Relaxed structures: P-3m1 MgBr2(0001) on P63/mmc InGaO3(10-10)

6 cells of MgBr2(0001) on 2 of InGaO3(10-10), with [1-100] along [1-210]; the film is strained by +4.9% and +0.3% in the plane and −1.6% along its normal. The learned potential PET-MAD placed the film on the substrate, for up to three pairs of terminations. DFT then relaxed up to 6 Å on each side of the interface, with the rest of the substrate held and the rest of the film rigid, and the same atoms of each slab alone.

The interface (36 Br, 28 Ga, 28 In, 18 Mg and 84 O atoms), relaxed in r2SCAN+rVV10:
194
Lattice="6.643 0 0 0 12.0271 0 0 0 50.4" pbc="T T F"
O 1.665 1.183 6.609
O 4.986 1.183 6.609
O 1.665 4.82 6.601
O 4.987 4.82 6.601
Ga 1.663 3.003 6.952
Ga 4.985 3.003 6.952
In 0.003 0.187 7.647
In 3.324 0.187 7.647
In 0.003 5.812 7.645
In 3.325 5.812 7.645
O -0.001 9.025 7.74
O 3.321 9.025 7.74
O 0.002 3.008 7.839
O 3.324 3.008 7.839
O 1.663 6.902 8.471
O 4.984 6.902 8.471
Ga 1.66 9.018 8.494
Ga 4.982 9.018 8.494
O 1.664 11.135 8.478
O 4.985 11.135 8.478
O 0.002 1.067 9.649
O 3.323 1.067 9.649
O 0.001 4.945 9.649
O 3.323 4.945 9.649
Ga 0 3.006 9.727
Ga 3.322 3.006 9.727
In 1.662 6.059 10.518
In 4.983 6.059 10.518
O 1.66 9.018 10.464
O 4.981 9.018 10.464
In 1.662 11.98 10.52
In 4.983 11.98 10.52
O 1.661 3.007 10.583
O 4.983 3.007 10.583
Ga 0 9.019 11.447
Ga 3.321 9.019 11.447
O 0.001 7.069 11.48
O 3.322 7.069 11.48
O 0.001 10.968 11.481
O 3.322 10.968 11.481
O 1.661 1.052 12.447
O 4.982 1.052 12.447
Ga 1.661 3.007 12.447
Ga 4.982 3.007 12.447
O 1.661 4.962 12.447
O 4.982 4.962 12.447
In 0 0 13.406
In 3.322 0 13.406
O 0 3.007 13.406
O 3.322 3.007 13.406
In 0 6.014 13.406
In 3.322 6.014 13.406
O 0 9.02 13.406
O 3.322 9.02 13.406
O 1.661 7.065 14.365
O 4.982 7.065 14.365
Ga 1.661 9.02 14.365
Ga 4.982 9.02 14.365
O 1.661 10.976 14.365
O 4.982 10.976 14.365
O 0 1.052 15.324
O 3.322 1.052 15.324
Ga 0 3.007 15.324
Ga 3.322 3.007 15.324
O 0 4.962 15.324
O 3.322 4.962 15.324
In 1.661 0 16.283
In 4.982 0 16.283
O 1.661 3.007 16.283
O 4.982 3.007 16.283
In 1.661 6.014 16.283
In 4.982 6.014 16.283
O 1.661 9.02 16.283
O 4.982 9.02 16.283
O 0 7.065 17.241
O 3.322 7.065 17.241
Ga 0 9.02 17.241
Ga 3.322 9.02 17.241
O 0 10.976 17.241
O 3.322 10.976 17.241
O 1.661 1.052 18.2
O 4.982 1.052 18.2
Ga 1.661 3.007 18.2
Ga 4.982 3.007 18.2
O 1.661 4.962 18.2
O 4.982 4.962 18.2
In 0 0 19.159
In 3.322 0 19.159
O 0 3.007 19.159
O 3.322 3.007 19.159
In 0 6.014 19.159
In 3.322 6.014 19.159
O 0 9.02 19.159
O 3.322 9.02 19.159
O 1.661 7.065 20.118
O 4.982 7.065 20.118
Ga 1.661 9.02 20.118
Ga 4.982 9.02 20.118
O 1.661 10.976 20.118
O 4.982 10.976 20.118
O 0.001 1.074 21.07
O 3.322 1.062 21.094
Ga 0 3.008 21.122
Ga 3.322 3.007 21.123
O 3.322 4.941 21.072
O 0.001 4.951 21.093
In 1.652 0.049 22.04
In 4.992 0.049 22.04
In 1.669 5.964 22.042
In 4.976 5.965 22.042
O 1.663 9.02 21.992
O 4.982 9.02 21.992
O 1.661 3.007 22.118
O 4.983 3.007 22.117
Ga 0.001 8.98 22.845
O 0.001 10.938 22.847
O 3.322 7.104 22.85
Ga 3.322 9.058 22.853
O 0.001 7.035 22.991
O 3.323 11 22.99
O 1.53 0.941 24.066
O 5.116 0.941 24.066
Ga 1.663 3.007 24.088
Ga 4.982 3.007 24.087
O 1.798 5.071 24.067
O 4.848 5.07 24.067
O 3.324 8.877 24.74
O 0.004 9.159 24.723
In 3.323 0.073 24.908
O 3.323 2.684 24.86
O 0.001 3.329 24.862
In 0.002 5.922 24.92
In 3.323 6.364 24.878
In 0.002 11.685 24.88
Ga 1.655 9.017 25.611
Ga 4.995 9.016 25.61
O 1.584 7.178 25.895
O 5.064 7.177 25.891
O 1.73 10.858 25.894
O 4.918 10.856 25.89
Br 3.365 3.25 28.45
Br 0.031 1.212 28.462
Br 0.032 5.252 28.469
Br 0.017 9.245 28.538
Br 3.356 7.308 28.606
Br 3.359 11.258 28.625
Mg 1.151 3.239 29.902
Mg 4.464 1.257 29.968
Mg 4.46 5.23 29.953
Mg 1.135 7.234 30
Mg 1.142 11.297 30.005
Mg 4.446 9.268 30.102
Br 2.239 1.292 31.443
Br 5.582 3.243 31.407
Br 2.243 5.22 31.425
Br 5.58 7.224 31.474
Br 2.201 9.264 31.503
Br 5.591 11.283 31.485
Br 4.565 1.246 34.716
Br 1.243 3.251 34.716
Br 4.565 5.255 34.716
Br 1.243 7.26 34.716
Br 4.565 9.264 34.716
Br 1.243 11.269 34.716
Mg 2.352 1.247 36.179
Mg 5.674 3.251 36.179
Mg 2.352 5.256 36.179
Mg 5.674 7.26 36.179
Mg 2.352 9.265 36.179
Mg 5.674 11.269 36.179
Br 0.139 1.246 37.643
Br 3.461 3.25 37.643
Br 0.139 5.255 37.643
Br 3.461 7.259 37.643
Br 0.139 9.264 37.643
Br 3.461 11.268 37.643
Br 4.523 1.245 40.847
Br 1.202 3.249 40.847
Br 4.523 5.254 40.847
Br 1.202 7.258 40.847
Br 4.523 9.263 40.847
Br 1.202 11.267 40.847
Mg 2.304 1.246 42.308
Mg 5.626 3.25 42.308
Mg 2.304 5.255 42.308
Mg 5.626 7.259 42.308
Mg 2.304 9.264 42.308
Mg 5.626 11.268 42.308
Br 0.089 1.244 43.776
Br 3.411 3.249 43.776
Br 0.089 5.253 43.776
Br 3.411 7.258 43.776
Br 0.089 9.262 43.776
Br 3.411 11.267 43.776

The strained slab of P-3m1 MgBr2(0001) alone (36 Br and 18 Mg atoms), relaxed in r2SCAN+rVV10:
54
Lattice="6.643 0 0 0 12.0271 0 0 0 28.8" pbc="T T F"
Br 0.054 1.256 6.761
Br 3.375 3.259 6.765
Br 0.055 5.266 6.763
Br 3.376 7.269 6.762
Br 0.054 9.274 6.764
Br 3.373 11.279 6.762
Mg 4.48 1.261 8.232
Mg 1.157 3.264 8.236
Mg 4.482 5.269 8.236
Mg 1.16 7.273 8.235
Mg 4.479 9.279 8.232
Mg 1.157 11.284 8.234
Br 2.265 1.255 9.697
Br 5.585 3.259 9.699
Br 2.265 5.265 9.697
Br 5.587 7.268 9.697
Br 2.262 9.274 9.696
Br 5.585 11.278 9.694
Br 4.572 1.255 12.979
Br 1.251 3.259 12.979
Br 4.572 5.264 12.979
Br 1.251 7.268 12.979
Br 4.572 9.273 12.979
Br 1.251 11.277 12.979
Mg 2.36 1.255 14.442
Mg 5.681 3.26 14.442
Mg 2.36 5.264 14.442
Mg 5.681 7.269 14.442
Mg 2.36 9.273 14.442
Mg 5.681 11.278 14.442
Br 0.147 1.254 15.905
Br 3.468 3.259 15.905
Br 0.147 5.263 15.905
Br 3.468 7.268 15.905
Br 0.147 9.272 15.905
Br 3.468 11.277 15.905
Br 4.531 1.253 19.109
Br 1.209 3.258 19.109
Br 4.531 5.262 19.109
Br 1.209 7.267 19.109
Br 4.531 9.271 19.109
Br 1.209 11.276 19.109
Mg 2.312 1.254 20.57
Mg 5.633 3.259 20.57
Mg 2.312 5.264 20.57
Mg 5.633 7.268 20.57
Mg 2.312 9.273 20.57
Mg 5.633 11.277 20.57
Br 0.097 1.253 22.039
Br 3.418 3.257 22.039
Br 0.097 5.262 22.039
Br 3.418 7.266 22.039
Br 0.097 9.271 22.039
Br 3.418 11.275 22.039
